Relaxed point defects in IrBi23O36 (P1)

Each is one defect in a periodic cell, named by the atoms that it adds and removes. Nearby atoms may have rearranged, and its site needn't be the most stable one. Unless it was free, the lattice is the bulk crystal's, which may come from another functional.

One O vacancy (Bi23IrO35, charge +2), loosely relaxed in r2SCAN:
59
Lattice="-10.0241 0.0066 0.041 -4.8798 -0.3128 -9.7302 -4.9203 -9.9661 0.0141" pbc="T T T"
Bi -15.999 -7.473 -9.659
O -6.612 -2.981 -9.496
O -14.026 -1.371 -9.399
O -15.973 -9.735 -9.048
O -13.622 -4.325 -8.874
Bi -12.477 -2.576 -8.44
Bi -14.01 -10.056 -8.281
O -8.674 -4.916 -8.157
Bi -5.729 -0.965 -8.187
Bi -9.152 -7.078 -8.002
O -9.298 -2.178 -7.992
Bi -12.543 -6.008 -7.782
Bi -15.711 -4.445 -7.557
O -17.221 -7.537 -7.255
O -9.576 -9.414 -6.972
O -11.577 -4.429 -6.746
O -4.798 -2.72 -6.671
Bi -17.171 -9.721 -6.556
O -14.246 -5.835 -6.551
O -14.891 -9.635 -6.286
O -12.259 -7.833 -6.255
Bi -9.294 -4.013 -6.287
O -9.158 -6.195 -5.754
O -6.984 -4.052 -5.769
O -6.786 -1.035 -5.797
Bi -10.776 -9.162 -5.124
Bi -14.015 -7.639 -5.031
O -12.133 -1.577 -4.96
Bi -7.198 -6.568 -4.949
Ir -5.955 -2.576 -4.763
O -7.573 -8.752 -4.724
Bi -12.711 -3.668 -4.71
Bi -8.971 -1.145 -4.504
O -12.958 -9.293 -3.889
O -10.663 -4.096 -3.926
O -12.942 -6.169 -3.72
O -4.939 -0.997 -3.707
Bi -10.582 -6.291 -3.356
O -5.559 -4.236 -3.258
O -7.333 -2.185 -3.33
Bi -2.719 -0.634 -3.162
O -8.163 -6.205 -3.012
O -10.279 -0.808 -2.68
O -5.263 -7.532 -2.522
O -2.627 -2.826 -2.516
Bi -4.157 -5.649 -2.025
Bi -7.32 -4.019 -2.003
O -10.589 -8.119 -1.782
Bi -6.017 -0.425 -1.697
Bi -10.691 -3.191 -1.635
O -11.144 -5.365 -1.452
Bi -7.095 -7.493 -1.366
Bi -14.154 -9.339 -1.337
O -4.075 -0.747 -0.822
O -6.247 -5.658 -0.724
O -6.453 -2.571 -0.514
O -13.231 -7.177 -0.231
O -5.81 -8.914 -0.135
Bi -3.896 -2.903 -0.116

One O vacancy (Bi23IrO35, charge +1, atomic moments summing to 0.7 μB), loosely relaxed in r2SCAN:
59
Lattice="-10.0241 0.0066 0.041 -4.8798 -0.3128 -9.7302 -4.9203 -9.9661 0.0141" pbc="T T T"
Bi -15.952 -7.458 -9.668
O -6.593 -3.004 -9.49
O -14.011 -1.376 -9.378
O -15.933 -9.704 -9.036
O -13.6 -4.331 -8.876
Bi -12.454 -2.587 -8.426
Bi -13.973 -10.038 -8.267
O -8.715 -4.918 -8.174
Bi -5.718 -0.981 -8.194
Bi -9.137 -7.085 -8.003
O -9.276 -2.18 -7.993
Bi -12.49 -6.05 -7.843
Bi -15.689 -4.472 -7.556
O -17.206 -7.51 -7.229
O -9.569 -9.432 -6.973
O -11.587 -4.365 -6.722
Bi -17.156 -9.711 -6.569
O -14.215 -5.881 -6.606
O -4.793 -2.75 -6.649
O -14.886 -9.609 -6.283
O -12.263 -7.873 -6.27
Bi -9.308 -4.002 -6.295
O -9.164 -6.19 -5.757
O -6.976 -4.084 -5.775
O -6.784 -1.044 -5.794
Bi -10.773 -9.17 -5.126
Bi -14.006 -7.62 -5.034
O -12.138 -1.56 -4.981
Bi -7.218 -6.562 -4.907
Ir -5.976 -2.597 -4.752
O -7.602 -8.753 -4.741
Bi -12.705 -3.673 -4.727
Bi -8.968 -1.135 -4.503
O -12.945 -9.289 -3.888
O -10.658 -4.082 -3.938
O -12.956 -6.125 -3.738
O -4.963 -1.011 -3.69
Bi -10.578 -6.279 -3.371
O -5.603 -4.254 -3.264
O -7.364 -2.2 -3.327
Bi -2.711 -0.613 -3.172
O -8.242 -6.154 -3.005
O -10.296 -0.776 -2.706
O -5.224 -7.548 -2.491
O -2.609 -2.806 -2.512
Bi -4.204 -5.681 -2.006
Bi -7.341 -4.047 -1.981
O -10.553 -8.118 -1.791
Bi -6.015 -0.416 -1.684
Bi -10.678 -3.174 -1.638
O -11.076 -5.352 -1.459
Bi -14.186 -9.278 -1.36
Bi -7.269 -7.557 -1.269
O -6.271 -5.695 -0.766
O -4.067 -0.724 -0.816
O -6.431 -2.578 -0.505
O -13.217 -7.167 -0.23
O -5.846 -8.937 -0.127
Bi -3.889 -2.891 -0.124

One Ir vacancy (Bi23O36, charge -3), loosely relaxed in r2SCAN:
59
Lattice="-10.0241 0.0066 0.041 -4.8798 -0.3128 -9.7302 -4.9203 -9.9661 0.0141" pbc="T T T"
Bi -15.897 -7.449 -9.574
O -6.57 -3.006 -9.529
O -14.023 -1.388 -9.528
O -13.445 -7.636 -9.196
O -13.421 -4.437 -9.089
O -15.804 -9.603 -8.912
Bi -12.556 -2.637 -8.389
O -8.99 -4.998 -8.277
Bi -5.703 -1.086 -8.24
Bi -13.838 -9.989 -8.132
Bi -9.179 -7.21 -8.01
Bi -12.408 -6.099 -7.896
O -9.224 -2.22 -7.949
Bi -15.664 -4.551 -7.686
O -7.204 -7.491 -7.19
O -14.615 -2.763 -7.143
O -9.514 -9.541 -7
O -14.181 -5.83 -6.663
O -11.651 -4.137 -6.654
Bi -17.091 -9.699 -6.549
Bi -9.306 -4.035 -6.379
O -14.871 -9.543 -6.22
O -12.271 -7.78 -6.221
O -7.028 -4.421 -6.082
O -7.026 -0.831 -5.963
O -9.241 -6.239 -5.746
Bi -10.806 -9.233 -5.165
Bi -14.015 -7.578 -4.994
O -12.27 -1.524 -4.973
Bi -7.24 -6.456 -4.945
O -7.534 -8.745 -4.724
Bi -12.743 -3.662 -4.727
Bi -8.738 -1.2 -4.485
O -10.728 -4.061 -3.953
O -12.935 -9.233 -3.846
O -13.009 -6.057 -3.693
O -4.9 -0.622 -3.49
Bi -10.584 -6.272 -3.347
Bi -2.674 -0.51 -3.155
O -5.608 -4.521 -3.066
O -8.344 -6.048 -3.037
O -7.56 -2.007 -2.927
O -10.323 -0.755 -2.761
O -5.175 -7.576 -2.545
O -2.625 -2.749 -2.508
Bi -4.258 -5.735 -1.909
Bi -7.309 -3.98 -1.917
O -10.586 -8.048 -1.738
Bi -10.677 -3.122 -1.708
Bi -5.993 -0.365 -1.65
O -11.044 -5.299 -1.463
Bi -14.171 -9.323 -1.421
Bi -7.295 -7.628 -1.285
O -4.026 -0.676 -0.724
O -6.306 -5.886 -0.615
O -6.294 -2.623 -0.465
O -5.877 -8.968 -0.187
O -13.245 -7.351 -0.114
Bi -3.932 -2.838 -0.144

One Bi vacancy (Bi22IrO36, charge -3), loosely relaxed in r2SCAN:
59
Lattice="-10.0241 0.0066 0.041 -4.8798 -0.3128 -9.7302 -4.9203 -9.9661 0.0141" pbc="T T T"
Bi -15.875 -7.427 -9.658
O -6.578 -3.148 -9.433
O -13.478 -7.542 -9.301
O -15.777 -9.666 -8.981
O -13.67 -4.328 -8.853
Bi -12.653 -2.473 -8.542
Bi -13.769 -10.04 -8.245
O -8.843 -4.935 -8.183
Bi -9.181 -7.186 -8.018
O -9.237 -2.189 -7.969
Bi -12.497 -6.083 -7.905
Bi -15.665 -4.381 -7.469
O -17.206 -7.453 -7.227
O -9.38 -9.286 -6.927
O -14.224 -5.981 -6.672
O -11.67 -4.144 -6.696
Bi -17.157 -9.643 -6.534
O -14.763 -9.632 -6.252
O -12.214 -7.892 -6.253
Bi -9.415 -3.979 -6.305
O -4.64 -3 -6.268
O -9.192 -6.183 -5.771
O -6.824 -1.098 -5.752
O -7.044 -4.075 -5.685
Bi -10.719 -9.243 -5.253
Bi -13.999 -7.655 -5.015
O -12.249 -1.534 -4.984
Bi -7.202 -6.448 -4.943
Bi -12.768 -3.651 -4.802
O -7.452 -8.687 -4.68
Ir -6.001 -2.633 -4.636
Bi -8.93 -1.141 -4.537
O -10.643 -4.097 -4.023
O -12.986 -9.302 -3.834
O -12.949 -6.143 -3.716
O -4.979 -1.06 -3.581
Bi -10.563 -6.21 -3.424
O -5.643 -4.232 -3.184
O -7.411 -2.184 -3.233
O -8.265 -5.979 -3.097
Bi -2.717 -0.642 -3.122
O -10.387 -0.744 -2.772
O -5.247 -7.456 -2.671
O -2.564 -2.744 -2.446
Bi -4.222 -5.743 -1.979
Bi -7.378 -4.039 -1.893
O -10.543 -8.152 -1.787
Bi -6.008 -0.379 -1.608
O -10.955 -5.346 -1.481
Bi -10.632 -3.083 -1.514
Bi -7.306 -7.611 -1.366
Bi -14.284 -9.37 -1.31
O -6.342 -5.764 -0.772
O -4.039 -0.709 -0.787
O -6.359 -2.693 -0.356
O -9.011 -1.37 -0.315
O -5.968 -8.856 -0.228
O -13.288 -7.192 -0.246
Bi -3.884 -2.924 -0.071

One interstitial O atom (Bi23IrO37, charge -2), loosely relaxed in r2SCAN:
61
Lattice="-10.0241 0.0066 0.041 -4.8798 -0.3128 -9.7302 -4.9203 -9.9661 0.0141" pbc="T T T"
O -13.566 -7.557 -9.457
Bi -16.107 -7.31 -9.535
O -6.546 -2.997 -9.451
O -13.905 -1.412 -9.366
O -15.756 -9.565 -9.097
O -13.577 -4.34 -8.866
Bi -12.363 -2.64 -8.391
Bi -5.644 -0.95 -8.315
Bi -13.841 -9.981 -8.241
O -8.825 -4.921 -8.108
Bi -12.517 -6.155 -7.967
Bi -9.27 -7.08 -7.896
O -9.335 -2.155 -7.941
Bi -15.651 -4.47 -7.608
O -7.271 -7.477 -7.209
O -9.472 -9.484 -6.984
O -14.239 -5.998 -6.713
O -11.576 -4.318 -6.682
Bi -17.085 -9.714 -6.575
O -4.704 -2.879 -6.589
O -14.845 -9.539 -6.294
O -12.23 -7.939 -6.328
Bi -9.373 -3.983 -6.24
O -6.97 -4.183 -5.809
O -6.729 -1.125 -5.843
O -9.19 -6.164 -5.642
Bi -10.707 -9.264 -5.12
O -12.127 -1.563 -5.075
Bi -13.943 -7.618 -5.042
Bi -7.202 -6.494 -4.92
O -7.441 -8.773 -4.75
Ir -5.951 -2.692 -4.794
Bi -12.708 -3.681 -4.748
Bi -8.926 -1.148 -4.485
O -12.845 -9.317 -3.919
O -10.66 -4.09 -3.912
O -12.886 -6.041 -3.812
O -4.925 -1.137 -3.843
O -7.376 -2.298 -3.4
Bi -10.635 -6.342 -3.255
O -5.624 -4.328 -3.286
Bi -2.817 -0.565 -3.243
O -8.194 -6.092 -2.976
O -10.148 -0.749 -2.705
O -9.276 -8.777 -2.606
O -15.016 -7.564 -2.566
O -2.639 -2.863 -2.497
Bi -4.211 -5.683 -1.974
Bi -7.329 -4.054 -1.938
Bi -10.717 -10.017 -1.679
O -11.576 -7.877 -1.699
Bi -10.692 -3.121 -1.695
Bi -14.061 -9.193 -1.382
Bi -7.36 -7.629 -1.428
O -10.991 -5.276 -1.39
O -6.256 -5.746 -0.842
O -3.908 -0.722 -0.689
O -6.33 -2.709 -0.427
O -5.796 -8.988 -0.142
O -13.471 -7.039 -0.053
Bi -3.912 -2.847 -0.078

One interstitial Ir atom (Bi23Ir2O36, charge +3), loosely relaxed in r2SCAN:
61
Lattice="-10.0241 0.0066 0.041 -4.8798 -0.3128 -9.7302 -4.9203 -9.9661 0.0141" pbc="T T T"
Bi -15.871 -7.444 -9.64
O -6.63 -2.957 -9.452
O -14.061 -1.408 -9.304
O -13.456 -7.575 -9.209
O -15.904 -9.701 -9.106
O -13.617 -4.372 -8.779
Bi -12.408 -2.617 -8.422
Bi -13.981 -10.088 -8.249
O -8.595 -4.983 -8.231
Bi -5.765 -0.91 -8.188
O -9.437 -2.276 -8.072
Bi -9.189 -7.126 -8.043
Bi -15.669 -4.369 -7.752
Bi -12.54 -6.197 -7.711
O -17.287 -7.596 -7.212
O -9.645 -9.369 -6.949
O -11.41 -4.196 -6.737
O -4.879 -2.604 -6.669
Bi -17.245 -9.788 -6.602
O -14.39 -5.904 -6.505
Bi -9.283 -4.012 -6.432
O -14.992 -9.67 -6.31
O -12.413 -8.017 -6.253
O -9.317 -6.227 -5.824
O -6.814 -1.076 -5.718
O -6.678 -4.218 -5.634
Bi -10.802 -9.146 -5.101
Bi -14.168 -7.932 -4.997
Bi -7.38 -6.721 -5.004
O -11.976 -1.43 -4.93
O -7.749 -8.843 -4.759
Ir -4.907 -4.921 -4.795
Ir -5.914 -2.548 -4.761
Bi -12.373 -3.552 -4.708
Bi -9.053 -1.278 -4.449
O -13.339 -5.912 -3.958
O -10.376 -3.984 -3.851
O -13.013 -9.396 -3.843
O -4.933 -0.981 -3.749
O -7.352 -2.213 -3.37
Bi -10.494 -6.223 -3.338
O -5.466 -3.855 -3.206
Bi -2.692 -0.585 -3.122
O -8.344 -6.152 -3.029
O -10.286 -0.888 -2.628
O -5.093 -7.698 -2.517
O -12.549 -2.754 -2.451
Bi -7.366 -4.053 -1.959
O -10.484 -8.075 -1.805
Bi -4.127 -5.908 -1.847
Bi -5.982 -0.337 -1.652
Bi -10.631 -3.138 -1.579
O -11.162 -5.326 -1.472
Bi -14.147 -9.369 -1.306
Bi -7.295 -7.63 -1.257
O -6.265 -5.742 -0.875
O -4.038 -0.744 -0.837
O -6.478 -2.601 -0.552
O -13.262 -7.261 -0.276
Bi -3.918 -2.912 -0.2
O -5.839 -8.917 -0.111

One interstitial Ir atom (Bi23Ir2O36, charge +2, atomic moments summing to 1 μB), loosely relaxed in r2SCAN:
61
Lattice="-10.0241 0.0066 0.041 -4.8798 -0.3128 -9.7302 -4.9203 -9.9661 0.0141" pbc="T T T"
Bi -15.88 -7.44 -9.634
O -6.632 -2.982 -9.445
O -14.055 -1.409 -9.317
O -13.456 -7.58 -9.222
O -15.893 -9.688 -9.082
O -13.623 -4.381 -8.785
Bi -12.428 -2.626 -8.422
Bi -13.965 -10.083 -8.239
O -8.64 -4.98 -8.225
Bi -5.757 -0.929 -8.175
Bi -9.192 -7.136 -8.071
O -9.421 -2.275 -8.065
Bi -12.528 -6.201 -7.739
Bi -15.662 -4.368 -7.694
O -17.291 -7.593 -7.224
O -9.626 -9.376 -6.952
O -11.452 -4.19 -6.707
O -4.853 -2.594 -6.698
Bi -17.225 -9.788 -6.604
O -14.373 -5.967 -6.562
Bi -9.314 -4.019 -6.413
O -14.984 -9.689 -6.31
O -12.409 -8.032 -6.288
O -9.358 -6.229 -5.834
O -6.816 -1.014 -5.749
O -6.688 -4.171 -5.595
Bi -10.81 -9.109 -5.116
Bi -14.153 -7.899 -4.998
Bi -7.386 -6.696 -5.012
O -12.022 -1.455 -4.938
O -7.669 -8.836 -4.753
Ir -4.927 -5.01 -4.807
Bi -12.448 -3.575 -4.691
Ir -5.912 -2.487 -4.744
Bi -9.012 -1.253 -4.441
O -13.248 -5.977 -3.975
O -10.422 -3.995 -3.856
O -12.985 -9.373 -3.825
O -4.939 -0.905 -3.72
Bi -10.516 -6.225 -3.336
O -7.336 -2.176 -3.331
O -5.476 -3.937 -3.19
Bi -2.689 -0.585 -3.13
O -8.352 -6.153 -3.028
O -10.276 -0.873 -2.635
O -5.095 -7.702 -2.529
O -12.554 -2.75 -2.439
Bi -7.342 -4.057 -1.982
Bi -4.14 -5.884 -1.902
O -10.5 -8.077 -1.796
Bi -5.988 -0.34 -1.651
Bi -10.637 -3.135 -1.56
O -11.154 -5.32 -1.465
Bi -14.139 -9.354 -1.31
Bi -7.295 -7.638 -1.267
O -6.267 -5.767 -0.861
O -4.042 -0.747 -0.833
O -6.471 -2.624 -0.538
O -13.26 -7.246 -0.283
Bi -3.916 -2.919 -0.193
O -5.831 -8.906 -0.115

One interstitial Bi atom (Bi24IrO36, charge +3), loosely relaxed in r2SCAN:
61
Lattice="-10.0241 0.0066 0.041 -4.8798 -0.3128 -9.7302 -4.9203 -9.9661 0.0141" pbc="T T T"
Bi -8.739 -3.177 -9.583
Bi -15.886 -7.251 -9.499
O -6.558 -2.948 -9.491
O -13.918 -1.367 -9.465
O -13.505 -7.723 -9.101
O -13.491 -4.448 -8.957
O -15.797 -9.566 -8.834
Bi -12.425 -2.656 -8.453
Bi -5.629 -0.929 -8.354
O -8.651 -4.888 -8.098
Bi -13.744 -9.921 -7.991
Bi -9.099 -7.118 -7.977
Bi -12.368 -6.236 -7.823
Bi -15.531 -4.592 -7.762
O -9.314 -2.151 -7.809
O -17.168 -7.479 -7.137
O -9.565 -9.323 -7.003
O -4.799 -2.712 -6.978
O -11.446 -4.218 -6.702
Bi -17.115 -9.696 -6.622
O -14.085 -5.775 -6.599
O -14.906 -9.524 -6.169
O -12.358 -7.922 -6.225
Bi -9.341 -4.011 -6.202
O -6.646 -4.244 -5.889
O -6.972 -0.794 -5.887
O -9.214 -6.229 -5.696
Ir -6.089 -2.508 -5.399
Bi -10.728 -9.065 -5.159
O -11.941 -1.581 -5.038
Bi -14.06 -7.511 -4.939
Bi -12.618 -3.698 -4.853
Bi -7.258 -6.552 -4.843
O -7.485 -8.762 -4.736
Bi -9.022 -1.03 -4.543
O -4.872 -1.046 -4.453
O -10.673 -4.115 -3.958
O -13.049 -9.204 -3.802
O -7.334 -2.35 -3.675
O -13.04 -6.013 -3.603
Bi -10.641 -6.264 -3.312
Bi -2.598 -0.556 -3.347
O -8.37 -6.247 -2.924
O -5.88 -4.689 -2.916
Bi -5.354 -2.58 -2.811
O -10.453 -0.668 -2.726
O -2.73 -2.826 -2.615
O -5.208 -7.563 -2.481
Bi -4.233 -5.796 -1.825
Bi -10.794 -3.082 -1.709
O -10.449 -7.981 -1.604
Bi -7.689 -4.455 -1.622
Bi -14.151 -9.228 -1.439
O -10.989 -5.271 -1.402
Bi -7.413 -7.849 -1.204
Bi -10.862 -9.99 -1.098
O -6.578 -5.952 -0.567
O -3.972 -0.543 -0.606
O -6.455 -2.774 -0.53
O -13.191 -7.3 -0.181
O -5.795 -8.887 -0.118

One interstitial Bi atom (Bi24IrO36, charge +2, atomic moments summing to 0.9 μB), loosely relaxed in r2SCAN:
61
Lattice="-10.0241 0.0066 0.041 -4.8798 -0.3128 -9.7302 -4.9203 -9.9661 0.0141" pbc="T T T"
Bi -8.75 -3.164 -9.619
Bi -15.893 -7.282 -9.511
O -6.555 -2.966 -9.494
O -13.931 -1.389 -9.467
O -13.529 -7.703 -9.108
O -15.803 -9.593 -8.857
O -13.493 -4.442 -8.947
Bi -12.433 -2.655 -8.407
Bi -5.637 -0.962 -8.333
O -8.708 -4.894 -8.142
Bi -13.733 -9.916 -7.986
Bi -9.116 -7.119 -7.959
Bi -12.394 -6.207 -7.815
O -9.296 -2.144 -7.834
Bi -15.575 -4.592 -7.739
O -17.169 -7.454 -7.148
O -9.576 -9.339 -7.004
O -4.746 -2.74 -6.974
O -11.448 -4.213 -6.719
Bi -17.106 -9.667 -6.618
O -14.113 -5.752 -6.573
O -14.901 -9.52 -6.183
O -12.398 -7.866 -6.225
Bi -9.291 -3.986 -6.237
O -6.796 -4.189 -5.986
O -7.074 -0.733 -5.966
O -9.2 -6.202 -5.697
Ir -5.987 -2.509 -5.347
Bi -10.79 -9.081 -5.177
O -11.959 -1.568 -5.055
Bi -14.086 -7.505 -4.932
Bi -12.6 -3.693 -4.865
Bi -7.248 -6.495 -4.824
O -7.428 -8.725 -4.733
Bi -8.943 -1.052 -4.561
O -4.842 -0.952 -4.377
O -10.653 -4.116 -3.948
O -13.05 -9.193 -3.798
O -13.055 -6.028 -3.586
O -7.263 -2.308 -3.643
Bi -2.586 -0.525 -3.359
Bi -10.631 -6.268 -3.318
O -8.379 -6.238 -2.915
O -5.914 -4.765 -2.895
Bi -5.237 -2.672 -2.881
O -10.419 -0.707 -2.72
O -2.692 -2.805 -2.62
O -5.219 -7.591 -2.46
Bi -4.241 -5.829 -1.798
Bi -10.765 -3.083 -1.712
O -10.487 -8.019 -1.624
Bi -7.662 -4.432 -1.576
Bi -14.163 -9.269 -1.429
O -10.988 -5.286 -1.407
Bi -7.419 -7.838 -1.193
Bi -5.945 -0.083 -1.139
O -3.961 -0.549 -0.635
O -6.566 -5.96 -0.537
O -6.436 -2.801 -0.457
O -13.224 -7.309 -0.164
O -5.823 -8.929 -0.122

O in place of one Ir atom (Bi23O37, charge -1), loosely relaxed in r2SCAN:
60
Lattice="-10.0241 0.0066 0.041 -4.8798 -0.3128 -9.7302 -4.9203 -9.9661 0.0141" pbc="T T T"
Bi -15.898 -7.431 -9.566
O -6.561 -2.962 -9.495
O -13.963 -1.326 -9.487
O -13.426 -7.656 -9.214
O -13.339 -4.462 -9.132
O -15.811 -9.628 -8.942
Bi -12.486 -2.66 -8.404
O -9.022 -4.999 -8.263
Bi -5.65 -1.082 -8.268
Bi -13.857 -9.977 -8.174
Bi -9.174 -7.196 -7.974
Bi -12.365 -6.122 -7.924
O -9.229 -2.212 -7.926
Bi -15.597 -4.556 -7.714
O -7.207 -7.54 -7.156
O -14.563 -2.761 -7.155
O -9.582 -9.544 -6.861
O -14.112 -5.833 -6.696
O -11.589 -4.146 -6.647
Bi -17.188 -9.73 -6.518
O -12.299 -7.948 -6.269
Bi -9.257 -4.038 -6.349
O -14.934 -9.559 -6.195
O -6.997 -4.584 -6.168
O -9.249 -6.257 -5.714
O -6.939 -1.073 -5.683
Bi -10.787 -9.173 -5.049
Bi -14.014 -7.537 -5.035
Bi -7.227 -6.494 -4.952
O -12.088 -1.512 -4.895
O -6.651 -2.23 -4.8
O -7.595 -8.788 -4.691
Bi -12.69 -3.648 -4.748
Bi -9.244 -1.061 -4.536
O -13.074 -9.261 -3.916
O -10.697 -4.058 -3.923
O -12.969 -6.043 -3.736
O -7.371 -2.043 -3.53
O -4.841 -0.569 -3.441
Bi -10.553 -6.239 -3.334
O -5.612 -4.595 -3.126
Bi -2.68 -0.523 -3.085
O -8.325 -6.033 -2.969
O -10.247 -0.791 -2.641
O -5.142 -7.563 -2.515
O -2.629 -2.762 -2.476
Bi -4.192 -5.707 -1.972
Bi -7.274 -4.126 -1.903
O -10.585 -8.055 -1.718
Bi -10.693 -3.153 -1.658
Bi -5.944 -0.316 -1.574
Bi -14.098 -9.219 -1.358
O -11.081 -5.316 -1.43
Bi -7.289 -7.645 -1.3
O -6.389 -5.802 -0.686
O -4 -0.631 -0.672
O -6.278 -2.601 -0.54
O -5.823 -8.919 -0.146
O -13.237 -7.324 -0.099
Bi -3.935 -2.855 -0.099

O in place of one Ir atom (Bi23O37, charge -3), loosely relaxed in r2SCAN:
60
Lattice="-10.0241 0.0066 0.041 -4.8798 -0.3128 -9.7302 -4.9203 -9.9661 0.0141" pbc="T T T"
Bi -15.847 -7.44 -9.613
O -6.431 -2.975 -9.576
O -13.914 -1.298 -9.484
O -13.387 -7.644 -9.239
O -13.335 -4.45 -9.132
O -15.735 -9.606 -8.951
Bi -12.457 -2.658 -8.42
O -8.938 -5.01 -8.3
Bi -5.631 -1.08 -8.29
Bi -13.755 -9.974 -8.175
Bi -9.144 -7.218 -8.055
O -9.139 -2.212 -7.967
Bi -12.351 -6.118 -7.917
Bi -15.596 -4.532 -7.743
O -17.199 -7.486 -7.177
O -14.537 -2.771 -7.172
O -9.517 -9.529 -6.963
O -14.124 -5.818 -6.703
O -11.59 -4.142 -6.699
Bi -17.127 -9.691 -6.606
Bi -9.229 -4.043 -6.395
O -14.874 -9.502 -6.278
O -12.262 -7.783 -6.23
O -6.966 -4.452 -6.142
O -7.161 -0.826 -6.04
O -9.202 -6.234 -5.766
Bi -10.883 -9.307 -5.16
Bi -14.01 -7.52 -5.026
Bi -7.201 -6.469 -4.983
O -12.257 -1.534 -5.036
O -7.521 -8.75 -4.77
Bi -12.714 -3.675 -4.777
Bi -9.01 -1.098 -4.724
O -10.7 -4.081 -4.015
O -13.028 -9.281 -3.899
O -12.939 -6.086 -3.719
O -4.981 -0.709 -3.498
Bi -10.515 -6.28 -3.384
O -7.716 -2.354 -3.403
Bi -2.726 -0.539 -3.207
O -5.511 -4.553 -3.07
O -8.276 -6.068 -3.044
O -10.427 -0.69 -2.851
O -5.132 -7.567 -2.58
O -12.611 -2.751 -2.533
O -8.077 -1.765 -2.071
Bi -4.159 -5.763 -1.932
Bi -7.217 -4.124 -1.859
O -10.559 -8.06 -1.77
Bi -10.596 -3.105 -1.8
Bi -5.922 -0.356 -1.563
Bi -14.117 -9.394 -1.515
O -10.965 -5.306 -1.502
Bi -7.222 -7.686 -1.327
O -3.923 -0.668 -0.72
O -6.264 -5.909 -0.647
O -6.122 -2.707 -0.45
O -5.826 -8.99 -0.215
Bi -3.835 -2.852 -0.152
O -13.187 -7.372 -0.131

O in place of one Ir atom (Bi23O37, charge -5), loosely relaxed in r2SCAN:
60
Lattice="-10.0241 0.0066 0.041 -4.8798 -0.3128 -9.7302 -4.9203 -9.9661 0.0141" pbc="T T T"
Bi -15.951 -7.484 -9.608
O -6.504 -2.96 -9.486
O -13.939 -1.346 -9.417
O -13.415 -7.671 -9.164
O -13.352 -4.379 -9.133
O -15.862 -9.601 -8.945
Bi -12.415 -2.628 -8.375
O -8.95 -4.987 -8.309
Bi -13.88 -9.997 -8.187
Bi -5.626 -1.124 -8.136
O -9.324 -2.222 -7.975
Bi -9.18 -7.161 -7.897
Bi -12.285 -6.184 -7.859
Bi -15.502 -4.579 -7.8
O -7.17 -7.423 -7.11
O -14.447 -2.837 -7.123
O -9.494 -9.556 -6.839
O -14.08 -5.88 -6.669
O -11.572 -4.1 -6.65
Bi -17.091 -9.658 -6.519
O -12.148 -7.773 -6.351
Bi -9.234 -4.079 -6.36
O -14.897 -9.491 -6.285
O -6.895 -4.526 -6.223
O -7.208 -0.403 -6.174
O -9.529 -6.223 -5.921
O -6.959 -1.843 -5.941
Bi -10.759 -8.999 -5.09
Bi -14.109 -7.499 -5.014
O -12.204 -1.521 -4.975
Bi -6.963 -6.309 -4.909
Bi -12.703 -3.659 -4.754
O -7.431 -8.755 -4.667
Bi -8.734 -1.202 -4.371
O -10.677 -4.03 -3.94
O -13.063 -5.939 -3.741
O -12.574 -9.476 -3.637
O -4.898 -0.613 -3.581
Bi -10.559 -6.241 -3.271
Bi -2.647 -0.495 -3.172
O -5.764 -4.756 -3.13
O -7.672 -2.159 -2.839
O -10.329 -0.77 -2.703
O -5.097 -7.629 -2.555
O -8.558 -6.091 -2.485
O -2.622 -2.769 -2.524
Bi -4.251 -5.755 -1.925
O -10.636 -8.077 -1.77
Bi -7.369 -4.123 -1.805
Bi -6.064 -0.415 -1.782
Bi -10.687 -3.117 -1.699
O -11.238 -5.264 -1.448
Bi -14.152 -9.319 -1.297
Bi -7.36 -7.671 -1.255
O -4.048 -0.679 -0.779
O -6.271 -5.98 -0.601
O -6.205 -2.69 -0.479
O -13.214 -7.365 -0.213
O -5.857 -9.017 -0.105
Bi -3.928 -2.817 -0.143

O in place of one Bi atom (Bi22IrO37, charge -1), loosely relaxed in r2SCAN:
60
Lattice="-10.0241 0.0066 0.041 -4.8798 -0.3128 -9.7302 -4.9203 -9.9661 0.0141" pbc="T T T"
Bi -15.803 -7.398 -9.664
O -6.573 -3.153 -9.405
O -13.49 -7.497 -9.322
O -15.763 -9.681 -9.006
O -13.754 -4.222 -8.771
Bi -12.692 -2.365 -8.566
Bi -13.744 -10.062 -8.279
O -8.903 -4.966 -8.194
Bi -9.164 -7.099 -8.069
O -9.234 -2.199 -7.986
Bi -12.51 -6.035 -7.862
O -4.723 -1.062 -7.656
Bi -15.707 -4.357 -7.498
O -17.245 -7.514 -7.246
O -9.471 -9.856 -6.876
O -14.253 -5.924 -6.651
O -11.674 -4.198 -6.64
Bi -17.019 -9.685 -6.546
O -14.786 -9.622 -6.258
O -12.256 -7.878 -6.292
Bi -9.447 -3.97 -6.293
O -4.777 -3.012 -6.006
O -9.198 -6.171 -5.78
O -7.102 -4.083 -5.67
O -6.93 -1.182 -5.715
Bi -10.898 -9.298 -5.133
Bi -13.997 -7.587 -5.021
Bi -7.234 -6.482 -4.956
O -12.126 -1.534 -4.968
O -7.539 -8.704 -4.751
Bi -12.647 -3.671 -4.701
Ir -6.103 -2.634 -4.652
Bi -9.114 -1.124 -4.494
O -10.59 -4.082 -3.999
O -12.925 -9.327 -3.929
O -12.897 -6.133 -3.729
O -5.063 -1.062 -3.647
Bi -10.506 -6.232 -3.401
O -7.521 -2.188 -3.298
O -5.66 -4.066 -3.25
Bi -2.752 -0.602 -3.162
O -8.228 -5.989 -3.087
O -10.438 -0.575 -2.767
O -5.202 -7.441 -2.678
O -2.543 -2.703 -2.447
Bi -4.185 -5.733 -1.972
Bi -7.363 -4.001 -1.89
O -10.566 -8.121 -1.792
Bi -6.03 -0.381 -1.554
O -10.884 -5.328 -1.465
Bi -10.625 -3.074 -1.469
Bi -7.272 -7.579 -1.355
Bi -14.273 -9.283 -1.3
O -6.305 -5.71 -0.809
O -4.026 -0.704 -0.792
O -8.89 -1.367 -0.494
O -6.322 -2.639 -0.435
O -13.313 -7.007 -0.275
O -5.905 -8.752 -0.158
Bi -3.905 -2.903 -0.103
